Relaxed structures from a DFT study of gaseous TiCl3(NMe2); name: trichloro(dimethylamido)titanium

They can include metastable forms and fragments. An ion may have rearranged or come apart. Learned potentials proposed many of the starting structures.

The cation of TiCl3(NMe2) (2 C, 3 Cl, 6 H, 1 N and 1 Ti atoms, charge +1, doublet), relaxed in ωB97X-D3(BJ):
13
pbc="F F F"
Ti 0.723 0.931 1.412
Cl 1.128 -0.601 2.832
Cl -0.725 2.34 2.076
Cl 2.468 1.817 0.578
C 0.684 -1.098 -0.79
N -0.105 -0.066 -0.164
C -1.431 0.159 -0.679
H 0.101 -2.037 -0.825
H 1.63 -1.261 -0.257
H 0.893 -0.798 -1.834
H -1.699 1.222 -0.597
H -1.528 -0.202 -1.714
H -2.139 -0.406 -0.039

The anion of TiCl3(NMe2) (2 C, 3 Cl, 6 H, 1 N and 1 Ti atoms, charge -1, doublet), relaxed in ωB97X-D3(BJ):
13
pbc="F F F"
Ti 0.668 0.942 1.303
Cl 1.51 -0.473 2.939
Cl -0.911 2.352 2.254
Cl 2.3 2.137 0.162
C 0.589 -1.233 -0.614
N -0.141 -0.122 -0.049
C -1.347 0.193 -0.774
H -0.007 -2.171 -0.598
H 1.508 -1.421 -0.035
H 0.887 -1.043 -1.667
H -1.859 1.046 -0.304
H -1.14 0.457 -1.833
H -2.056 -0.663 -0.784
